Relaxed structures from a DFT study of these cases:
- an N dangling bond (backed by two Si) with added H near the interface of Si3N4 on Si(001)
- an N dangling bond (backed by two Si) near the interface of Si3N4 on Si(001)

They can include metastable forms and reference structures, such as a clean host or a free molecule. Learned potentials proposed many of the starting structures, and made any amorphous part.

A periodic cell (H17N72Si163, charge -1), relaxed in r2SCAN:
252
Lattice="11.5491 0 0 0 11.5491 0 0.5542 0.4135 28.1478" pbc="T T T"
N 6.863 3.524 0.025
N 11.406 5.019 0.084
N 6.574 10.645 0.117
H 0.109 5.985 0.257
N 4.039 3.934 0.463
N 4.161 0.249 0.56
Si 9.716 0.45 0.779
Si 9.925 4.552 0.968
Si 9.704 8.472 0.959
Si 2.484 3.442 1.135
Si 5.642 3.795 1.206
Si 2.568 11.493 1.205
Si 2.81 7.707 1.29
Si 5.64 11.418 1.381
Si 5.201 7.836 1.511
Si 9.97 2.359 2.205
Si 2.127 5.655 2.33
Si 9.769 6.387 2.365
Si 5.882 5.815 2.487
Si 2.164 9.617 2.548
Si 9.63 10.203 2.478
Si 5.993 1.909 2.564
Si 2.272 1.777 2.688
Si 5.71 9.677 2.9
Si 8.036 2.156 3.712
Si 0.185 6.046 3.688
Si 0.103 9.874 3.75
Si 0.208 2.139 3.774
Si 7.869 6.044 3.756
Si 3.966 5.765 3.873
Si 7.815 9.841 3.935
Si 4.146 1.924 4.042
Si 3.838 9.725 4.197
Si 0.181 4.1 5.097
Si 7.927 4.073 5.104
Si 0.167 7.918 5.128
Si 0.165 0.213 5.179
Si 7.89 0.261 5.212
Si 7.849 7.881 5.227
Si 4.047 3.921 5.288
Si 3.948 7.694 5.302
Si 4.002 0.111 5.476
Si 6.018 4.024 6.549
Si 9.826 4.052 6.505
Si 9.807 7.853 6.539
Si 9.807 0.171 6.586
Si 2.062 4.024 6.551
Si 2.021 7.839 6.6
Si 5.927 7.83 6.587
Si 2.012 0.194 6.675
Si 6.008 0.177 6.671
Si 9.808 2.143 7.904
Si 2.052 5.925 7.948
Si 5.965 5.924 7.948
Si 9.81 5.943 7.925
Si 9.803 9.761 7.939
Si 2.036 2.146 7.974
Si 5.973 2.139 7.968
Si 5.969 9.748 7.963
Si 2.065 9.759 7.963
Si 4.005 2.147 9.285
Si 7.906 2.142 9.306
Si 11.683 2.143 9.338
Si 4.005 5.949 9.276
Si 7.885 5.941 9.302
Si 11.709 5.925 9.327
Si 7.882 9.732 9.329
Si 11.714 9.738 9.341
Si 4.016 9.767 9.295
Si 4.014 0.178 10.585
Si 7.888 0.176 10.593
Si 11.713 0.168 10.616
Si 3.995 4.063 10.672
Si 7.877 4.059 10.705
Si 11.712 4.054 10.732
Si 4.012 7.839 10.689
Si 7.87 7.811 10.73
Si 11.724 7.81 10.737
Si 2.101 0.197 11.948
Si 5.947 0.215 11.913
Si 5.911 4.078 12.034
Si 9.796 11.664 11.958
Si 2.108 4.072 12.089
Si 9.794 4.064 12.083
Si 2.116 7.824 12.113
Si 5.915 7.821 12.092
Si 9.794 7.776 12.1
Si 2.143 2.095 13.346
Si 5.88 2.119 13.305
Si 9.804 2.051 13.258
Si 2.071 9.848 13.323
Si 9.793 9.751 13.347
Si 5.973 9.863 13.27
Si 2.138 5.924 13.595
Si 5.879 5.905 13.552
Si 9.8 5.91 13.586
Si 7.851 2.013 14.52
Si 11.725 2.015 14.587
Si 4.044 10.013 14.567
Si 7.86 9.73 14.67
Si 11.705 9.771 14.708
Si 4.024 2.186 14.784
Si 7.808 5.838 14.914
Si 11.76 5.918 14.982
Si 4.024 5.919 15.11
Si 7.85 11.712 15.915
Si 4.119 8.214 15.97
Si 11.64 11.718 16.016
Si 4.012 0.273 16.12
Si 7.869 3.734 16.069
Si 11.72 3.782 16.092
Si 7.771 7.859 16.142
Si 11.838 7.972 16.242
Si 3.998 3.797 16.569
H 9.609 9.78 17.122
Si 9.681 0.671 17.282
Si 9.799 3.147 17.277
Si 9.74 8.293 17.307
Si 2.358 8.672 17.395
Si 6.03 11.696 17.382
Si 1.991 11.779 17.396
Si 5.907 8.522 17.462
Si 6.177 3.211 17.638
Si 1.811 3.301 17.729
N 6.076 10.127 18.173
N 2.11 10.239 18.254
N 6.286 1.545 18.444
N 1.629 1.632 18.475
N 2.772 7.425 18.542
N 5.655 7.371 18.738
H 6.387 6.669 18.814
N 9.812 3.992 18.862
N 6.657 4.33 18.933
N 1.343 4.518 18.933
H 11.589 7.17 18.894
H 6.801 10.091 18.901
N 4.023 5.091 19.425
Si 4.18 6.825 19.41
N 11.133 9.882 19.431
Si 9.927 11.146 19.401
Si 1.358 7.322 19.541
Si 9.823 8.706 19.615
Si 8.233 4.061 19.665
Si 11.338 4.24 19.754
Si 1.246 10.141 19.792
Si 0.788 1.357 20.051
N 8.75 10.068 20.119
N 10.673 0.863 20.217
Si 6.422 1.677 20.211
Si 5.376 4.293 20.18
Si 2.478 4.883 20.262
H 10.053 1.641 20.415
N 1.635 8.722 20.543
N 7.833 2.613 20.601
N 0.51 2.917 20.648
N 5.112 2.697 20.687
N 1.752 6.322 20.814
H 4.03 10.301 20.844
N 1.595 11.525 20.804
N 9.302 7.749 20.978
H 6.141 8.674 21.011
N 8.403 5.04 21.077
N 4.159 7.161 21.181
N 10.96 5.059 21.261
N 5.998 0.551 21.485
Si 2.583 7.721 21.535
H 6.524 5.792 21.593
Si 8.354 9.206 21.605
N 5.79 5.098 21.65
Si 9.605 6.142 21.682
N 6.629 9.209 21.727
N 3.1 4.358 21.804
N 4 10.39 21.861
Si 11.258 3.477 22.04
Si 8.308 3.579 21.987
Si 4.896 1.784 22.152
Si 4.292 5.688 22.21
Si 2.664 11.455 22.236
Si 5.712 10.565 22.299
N 3.178 1.562 22.351
N 9.793 2.765 22.368
H 11.604 8.771 22.52
Si 2.517 3.091 22.836
H 11.036 11.547 22.797
N 11.314 7.956 23.049
N 2.411 8.078 23.114
N 0.83 3.028 23.208
N 8.978 9.525 23.226
N 9.296 6.405 23.413
N 8.002 3.798 23.695
N 8.233 0.931 23.838
N 5.454 2.031 23.8
Si 9.827 8.072 23.837
N 2.105 10.818 23.801
N 10.902 11.507 23.807
Si 9.111 2.399 23.894
N 4.225 5.921 23.904
Si 1.116 7.42 23.937
H 4.561 8.054 23.97
N 6.066 10.82 23.988
N 1.367 5.774 24.08
Si 9.235 11.071 24.178
Si 2.7 9.227 24.343
Si 6.597 0.87 24.444
N 3.088 3.511 24.374
H 0.607 5.262 24.518
Si 8.39 5.316 24.474
N 4.344 8.813 24.601
Si 2.835 5.187 24.739
Si 11.993 2.73 24.834
Si 0.813 11.523 24.769
N 7.046 6.293 24.879
Si 5.495 5.64 25.017
N 10.284 2.505 25.06
Si 4.479 2.774 25.072
N 1.419 8.414 25.334
Si 5.488 9.819 25.323
N 1.296 1.471 25.525
N 10.109 8.386 25.556
N 5.24 4.132 25.785
N 11.953 4.074 25.893
N 8.825 10.83 25.852
N 9.116 4.873 26.005
N 11.899 10.7 26.142
N 6.596 1.039 26.175
Si 10.311 3.713 26.241
N 3.933 1.7 26.298
N 7.01 8.826 26.287
Si 11.676 9.023 26.265
Si 6.774 7.078 26.439
Si 8.824 9.215 26.356
N 2.818 5.33 26.479
N 5.2 6.51 26.568
N 4.714 10.505 26.569
Si 2.325 1.698 26.926
Si 7.999 0.399 27.012
Si 5.019 0.524 26.954
Si 4.448 5.055 27.065
Si 1.424 4.564 27.151
H 10.271 3.252 27.627
Si 8.584 5.077 27.674
N 7.792 6.571 27.689
Si 12.007 11.068 27.818
N 9.045 1.331 27.884
N 2.067 3.173 27.927
H 2.97 8.288 28.016
N 11.603 9.24 28.031
N 2.02 11.895 28.003
H 7.744 2.967 28.102
H 8.377 7.311 28.071
N 8.835 8.998 28.067
Si 7.079 9.37 28.131

A periodic cell (H17N72Si163, charge -1), relaxed in HSE06:
252
Lattice="11.5491 0 0 0 11.5491 0 0.5542 0.4135 28.1478" pbc="T T T"
N 6.873 3.532 0.043
N 11.417 5.005 0.111
N 6.567 10.648 0.125
H 0.098 5.979 0.255
N 4.045 3.947 0.474
N 4.158 0.258 0.569
Si 9.709 0.452 0.788
Si 9.927 4.551 0.979
Si 9.696 8.483 0.957
Si 2.494 3.449 1.143
Si 5.646 3.805 1.216
Si 2.567 11.499 1.211
Si 2.815 7.712 1.321
Si 5.634 11.422 1.388
Si 5.203 7.843 1.527
Si 9.965 2.36 2.214
Si 2.131 5.655 2.342
Si 9.773 6.394 2.368
Si 5.886 5.822 2.498
Si 9.63 10.209 2.485
Si 5.99 1.915 2.572
Si 2.17 9.627 2.565
Si 2.274 1.783 2.696
Si 5.71 9.685 2.911
Si 8.034 2.16 3.721
Si 0.187 6.051 3.695
Si 0.207 2.145 3.78
Si 7.874 6.052 3.764
Si 0.105 9.881 3.758
Si 3.969 5.772 3.882
Si 7.816 9.849 3.944
Si 4.146 1.931 4.053
Si 3.84 9.736 4.212
Si 0.18 4.106 5.105
Si 7.928 4.08 5.111
Si 0.169 7.925 5.134
Si 0.165 0.221 5.187
Si 7.891 0.269 5.221
Si 7.851 7.888 5.235
Si 4.047 3.929 5.297
Si 3.95 7.701 5.309
Si 4.004 0.121 5.489
Si 9.826 4.059 6.513
Si 9.809 7.86 6.546
Si 9.808 0.178 6.595
Si 2.061 4.032 6.558
Si 6.019 4.031 6.557
Si 2.022 7.847 6.607
Si 5.929 7.839 6.594
Si 2.011 0.203 6.684
Si 6.011 0.186 6.682
Si 9.809 2.15 7.913
Si 9.81 5.95 7.932
Si 9.804 9.768 7.947
Si 5.975 2.148 7.978
Si 2.036 2.155 7.983
Si 2.052 5.933 7.955
Si 5.966 5.932 7.956
Si 2.066 9.768 7.971
Si 5.97 9.755 7.971
Si 4.005 2.156 9.292
Si 7.907 2.151 9.315
Si 11.683 2.152 9.346
Si 7.885 5.949 9.31
Si 11.709 5.934 9.335
Si 4.006 5.957 9.283
Si 7.883 9.739 9.338
Si 11.714 9.745 9.349
Si 4.017 9.774 9.303
Si 4.014 0.186 10.592
Si 7.888 0.184 10.601
Si 11.713 0.176 10.623
Si 3.996 4.072 10.679
Si 7.878 4.067 10.713
Si 11.712 4.063 10.74
Si 4.012 7.846 10.697
Si 7.869 7.819 10.739
Si 11.724 7.818 10.746
Si 5.947 0.223 11.921
Si 2.101 0.205 11.955
Si 5.912 4.086 12.042
Si 9.795 11.673 11.966
Si 2.108 4.081 12.095
Si 9.794 4.074 12.091
Si 2.117 7.831 12.121
Si 5.915 7.829 12.101
Si 9.793 7.785 12.109
Si 5.88 2.127 13.312
Si 9.804 2.061 13.265
Si 2.07 9.857 13.329
Si 5.974 9.871 13.278
Si 2.143 2.103 13.352
Si 9.792 9.76 13.355
Si 2.138 5.931 13.602
Si 5.88 5.913 13.562
Si 9.799 5.919 13.595
Si 7.852 2.023 14.528
Si 11.725 2.025 14.593
Si 4.043 10.021 14.572
Si 7.859 9.741 14.681
Si 11.704 9.78 14.713
Si 4.023 2.192 14.79
Si 7.809 5.847 14.925
Si 11.76 5.926 14.989
Si 4.023 5.92 15.117
Si 7.851 11.725 15.924
Si 4.116 8.219 15.973
Si 11.642 11.728 16.019
Si 4.013 0.279 16.127
Si 7.866 3.739 16.081
Si 11.718 3.79 16.1
Si 7.773 7.871 16.152
Si 11.838 7.982 16.247
Si 3.996 3.801 16.575
H 9.618 9.808 17.119
Si 9.686 0.679 17.284
Si 9.798 3.151 17.287
Si 9.744 8.319 17.311
Si 2.356 8.682 17.399
Si 6.031 11.706 17.39
Si 1.99 11.788 17.401
Si 5.902 8.531 17.466
Si 6.174 3.211 17.652
Si 1.808 3.305 17.738
N 6.082 10.134 18.17
N 2.109 10.248 18.253
N 1.63 1.639 18.477
N 6.281 1.552 18.457
N 2.769 7.432 18.542
N 5.642 7.379 18.737
H 6.375 6.683 18.819
N 9.809 3.993 18.87
N 6.653 4.332 18.942
N 1.34 4.52 18.941
H 11.592 7.191 18.881
H 6.807 10.097 18.894
N 4.019 5.096 19.428
Si 4.171 6.831 19.415
N 11.142 9.885 19.43
Si 9.941 11.149 19.4
Si 1.358 7.333 19.538
Si 9.832 8.715 19.623
Si 8.23 4.066 19.674
Si 11.334 4.241 19.761
Si 1.253 10.15 19.793
Si 0.795 1.362 20.05
N 8.767 10.074 20.124
N 10.684 0.867 20.212
Si 6.418 1.694 20.223
Si 5.371 4.3 20.189
Si 2.475 4.893 20.266
H 10.067 1.638 20.437
N 1.639 8.729 20.542
N 7.828 2.627 20.613
N 5.107 2.707 20.701
N 0.511 2.921 20.655
N 1.745 6.331 20.814
N 1.606 11.534 20.803
H 4.032 10.313 20.86
N 9.307 7.761 20.986
H 6.148 8.691 21.027
N 8.403 5.05 21.083
N 4.151 7.164 21.183
N 10.955 5.059 21.267
N 5.999 0.568 21.499
Si 2.576 7.724 21.537
H 6.525 5.793 21.596
Si 8.364 9.22 21.609
N 5.785 5.108 21.653
Si 9.605 6.151 21.691
N 6.64 9.237 21.729
N 3.097 4.369 21.807
N 4.006 10.41 21.875
Si 11.257 3.482 22.046
Si 8.314 3.59 21.994
Si 4.895 1.792 22.165
Si 4.287 5.694 22.212
Si 2.666 11.469 22.241
Si 5.716 10.583 22.311
N 3.178 1.574 22.358
N 9.793 2.766 22.37
H 11.604 8.751 22.515
Si 2.516 3.103 22.841
H 11.027 11.566 22.813
N 11.311 7.946 23.054
N 2.405 8.085 23.116
N 0.831 3.045 23.215
N 8.986 9.538 23.229
N 9.286 6.418 23.419
N 8.014 3.807 23.7
N 5.452 2.035 23.813
Si 9.824 8.082 23.838
N 2.094 10.832 23.8
N 10.895 11.527 23.821
N 8.234 0.943 23.858
Si 9.118 2.406 23.9
N 4.227 5.927 23.908
Si 1.115 7.425 23.946
H 4.529 8.045 24.015
N 6.068 10.828 24.001
N 1.375 5.783 24.104
Si 9.232 11.08 24.191
Si 2.686 9.245 24.339
N 3.087 3.514 24.381
Si 6.596 0.877 24.459
H 0.62 5.27 24.547
Si 8.394 5.322 24.483
N 4.328 8.836 24.608
Si 12.001 2.745 24.842
Si 2.843 5.19 24.752
Si 0.808 11.538 24.776
N 7.045 6.287 24.894
Si 5.492 5.642 25.025
N 10.293 2.527 25.061
Si 4.475 2.774 25.082
N 1.407 8.435 25.33
Si 5.485 9.826 25.332
N 1.298 1.482 25.534
N 10.103 8.402 25.555
N 5.229 4.137 25.791
N 11.958 4.083 25.907
N 8.814 10.835 25.861
N 9.122 4.886 26.014
N 11.894 10.716 26.148
N 6.594 1.048 26.188
N 3.934 1.696 26.304
Si 10.316 3.726 26.25
N 7.007 8.825 26.29
Si 11.664 9.043 26.261
Si 6.773 7.076 26.448
Si 8.817 9.222 26.361
N 2.82 5.333 26.491
N 5.199 6.511 26.569
N 4.735 10.505 26.593
Si 2.329 1.7 26.936
Si 7.994 0.402 27.024
Si 5.026 0.527 26.966
Si 4.447 5.058 27.073
Si 1.432 4.562 27.166
H 10.261 3.249 27.633
Si 8.586 5.085 27.682
N 7.787 6.576 27.702
Si 12 11.076 27.824
N 9.039 1.331 27.897
N 2.082 3.175 27.936
H 2.976 8.295 28.049
N 11.59 9.255 28.026
N 2.014 11.902 28.014
H 7.754 2.976 28.122
H 8.371 7.32 28.075
N 8.824 9 28.07
Si 7.066 9.375 28.124

A periodic cell (H17N72Si163, net moment 1 μB), relaxed in HSE06:
252
Lattice="11.5491 0 0 0 11.5491 0 0.5542 0.4135 28.1478" pbc="T T T"
N 6.879 3.54 0.037
N 6.422 10.648 0.003
N 11.43 4.978 0.123
H 0.127 5.945 0.285
N 4.054 3.939 0.473
N 4.15 0.319 0.583
Si 9.715 0.422 0.833
Si 9.935 4.536 0.985
Si 9.688 8.479 0.958
Si 2.502 3.443 1.142
Si 5.655 3.809 1.216
Si 2.551 11.519 1.221
Si 2.81 7.71 1.321
Si 5.625 11.44 1.401
Si 5.197 7.824 1.53
Si 9.967 2.354 2.225
Si 2.134 5.651 2.342
Si 9.768 6.386 2.362
Si 5.893 5.814 2.507
Si 9.652 10.186 2.505
Si 6.003 1.926 2.579
Si 2.185 9.632 2.563
Si 2.263 1.793 2.704
Si 5.73 9.677 2.895
Si 8.041 2.159 3.733
Si 0.188 6.051 3.692
Si 0.203 2.148 3.793
Si 7.88 6.05 3.77
Si 0.127 9.877 3.769
Si 3.971 5.771 3.883
Si 7.827 9.85 3.95
Si 4.147 1.929 4.05
Si 3.86 9.738 4.204
Si 0.18 4.111 5.11
Si 7.932 4.08 5.119
Si 0.178 7.92 5.138
Si 0.17 0.221 5.194
Si 7.896 0.268 5.228
Si 7.857 7.886 5.238
Si 4.052 3.927 5.297
Si 3.961 7.703 5.306
Si 4.013 0.12 5.488
Si 9.83 4.06 6.519
Si 9.816 7.861 6.548
Si 9.813 0.176 6.601
Si 2.066 4.032 6.558
Si 6.022 4.03 6.56
Si 2.033 7.848 6.606
Si 5.935 7.838 6.597
Si 2.02 0.201 6.685
Si 6.016 0.185 6.686
Si 9.813 2.15 7.915
Si 9.815 5.952 7.935
Si 5.98 2.147 7.981
Si 2.042 2.154 7.982
Si 2.06 5.934 7.955
Si 5.971 5.932 7.958
Si 2.071 9.767 7.972
Si 5.975 9.754 7.974
Si 9.809 9.767 7.952
Si 4.01 2.156 9.294
Si 7.912 2.151 9.318
Si 11.689 2.151 9.346
Si 11.716 5.936 9.333
Si 4.012 5.957 9.285
Si 7.889 5.95 9.312
Si 7.887 9.739 9.34
Si 4.021 9.774 9.305
Si 11.72 9.745 9.351
Si 4.018 0.186 10.593
Si 7.892 0.184 10.603
Si 11.717 0.176 10.624
Si 4.001 4.072 10.68
Si 7.883 4.068 10.715
Si 11.718 4.063 10.738
Si 4.016 7.846 10.699
Si 7.873 7.819 10.741
Si 11.729 7.818 10.746
Si 5.95 0.223 11.922
Si 2.104 0.205 11.955
Si 5.916 4.087 12.043
Si 9.8 11.673 11.967
Si 2.112 4.081 12.095
Si 9.8 4.075 12.09
Si 2.12 7.831 12.121
Si 5.918 7.829 12.102
Si 9.798 7.785 12.108
Si 5.883 2.127 13.312
Si 9.809 2.062 13.266
Si 2.073 9.857 13.329
Si 5.977 9.871 13.278
Si 2.146 2.104 13.351
Si 9.796 9.76 13.355
Si 2.141 5.931 13.601
Si 5.883 5.914 13.562
Si 9.803 5.92 13.594
Si 7.856 2.024 14.527
Si 11.729 2.027 14.594
Si 4.045 10.021 14.572
Si 7.863 9.741 14.679
Si 11.708 9.78 14.714
Si 4.025 2.192 14.789
Si 7.813 5.848 14.923
Si 11.763 5.927 14.988
Si 4.025 5.923 15.115
Si 7.852 11.725 15.922
Si 4.116 8.22 15.974
Si 11.645 11.729 16.018
Si 4.014 0.28 16.126
Si 7.868 3.741 16.079
Si 11.721 3.793 16.099
Si 7.773 7.871 16.15
Si 11.841 7.982 16.247
Si 3.997 3.805 16.569
H 9.621 9.809 17.122
Si 9.688 0.679 17.281
Si 9.8 3.151 17.283
Si 9.745 8.318 17.307
Si 2.356 8.685 17.4
Si 6.031 11.704 17.385
Si 1.992 11.791 17.4
Si 5.903 8.533 17.464
Si 6.172 3.215 17.646
Si 1.813 3.313 17.735
N 6.08 10.135 18.17
N 2.108 10.251 18.258
N 1.632 1.646 18.476
N 6.281 1.553 18.453
N 2.769 7.443 18.555
N 5.646 7.381 18.738
H 6.372 6.675 18.804
N 9.811 3.994 18.869
N 6.653 4.336 18.942
N 1.344 4.53 18.944
H 11.589 7.202 18.9
H 6.807 10.097 18.892
N 4.021 5.106 19.438
Si 4.176 6.839 19.415
N 11.14 9.885 19.441
Si 9.94 11.151 19.396
Si 1.36 7.343 19.55
Si 9.83 8.714 19.616
Si 8.23 4.066 19.666
Si 11.337 4.247 19.754
Si 1.252 10.153 19.793
Si 0.793 1.37 20.041
N 8.763 10.075 20.121
N 10.684 0.87 20.21
Si 6.417 1.696 20.211
Si 5.374 4.307 20.188
Si 2.477 4.903 20.269
H 10.065 1.648 20.407
N 7.827 2.625 20.609
N 1.642 8.74 20.56
N 5.105 2.71 20.691
N 0.515 2.927 20.653
N 1.752 6.341 20.826
N 1.602 11.541 20.802
H 4.009 10.262 20.887
N 9.301 7.762 20.986
N 8.4 5.049 21.08
H 6.117 8.66 21.087
N 4.162 7.176 21.189
N 10.956 5.065 21.263
N 5.991 0.572 21.498
Si 2.587 7.731 21.541
H 6.533 5.781 21.608
Si 8.355 9.218 21.595
N 5.785 5.105 21.665
Si 9.601 6.151 21.681
N 6.631 9.243 21.743
N 3.099 4.381 21.817
N 3.994 10.41 21.895
Si 11.258 3.489 22.037
Si 8.314 3.587 21.984
Si 4.885 1.802 22.144
Si 4.291 5.708 22.216
Si 2.655 11.483 22.228
Si 5.705 10.59 22.303
N 3.173 1.583 22.358
N 9.796 2.769 22.362
H 11.601 8.738 22.482
Si 2.509 3.113 22.835
H 11.023 11.568 22.798
N 11.312 7.953 23.051
N 2.422 8.079 23.132
N 0.827 3.054 23.214
N 8.975 9.536 23.222
N 9.286 6.416 23.414
N 8.015 3.798 23.695
N 8.229 0.942 23.832
N 5.448 2.047 23.792
Si 9.819 8.081 23.824
N 2.082 10.85 23.797
N 10.884 11.527 23.805
Si 9.123 2.404 23.884
N 4.225 5.94 23.927
Si 1.111 7.425 23.942
N 6.042 10.845 24.018
N 1.369 5.785 24.116
Si 9.223 11.077 24.16
Si 2.648 9.271 24.32
Si 6.598 0.908 24.433
N 3.078 3.513 24.384
Si 8.406 5.31 24.472
H 4.365 7.926 24.506
H 0.61 5.273 24.554
N 4.276 8.912 24.739
Si 11.998 2.744 24.837
Si 2.837 5.19 24.757
Si 0.786 11.542 24.769
N 7.048 6.258 24.889
Si 5.499 5.604 25.021
N 10.29 2.509 25.057
Si 4.466 2.762 25.059
N 1.389 8.445 25.321
Si 5.597 9.785 25.325
N 1.296 1.478 25.526
N 10.087 8.404 25.551
N 5.219 4.109 25.799
N 8.785 10.839 25.832
N 11.951 4.068 25.919
N 9.129 4.878 26.006
N 11.872 10.722 26.143
N 6.618 1.12 26.164
Si 10.309 3.706 26.248
N 3.936 1.625 26.256
N 6.995 8.806 26.257
Si 11.649 9.045 26.254
Si 6.785 7.043 26.434
Si 8.815 9.233 26.353
N 2.818 5.335 26.496
N 5.207 6.493 26.562
N 4.976 10.501 26.725
Si 2.328 1.678 26.922
Si 7.994 0.405 26.992
Si 5.106 0.63 27.017
Si 4.443 5.047 27.075
Si 1.437 4.544 27.167
H 10.212 3.189 27.616
Si 8.606 5.08 27.676
N 7.817 6.583 27.682
Si 11.993 11.07 27.823
N 2.114 3.153 27.915
N 9.001 1.25 27.971
H 2.981 8.297 28.045
N 11.573 9.253 28.017
N 2.028 11.872 27.995
H 7.753 2.982 28.123
H 8.38 7.325 28.082
N 8.799 9.046 28.067
Si 7.042 9.351 28.12
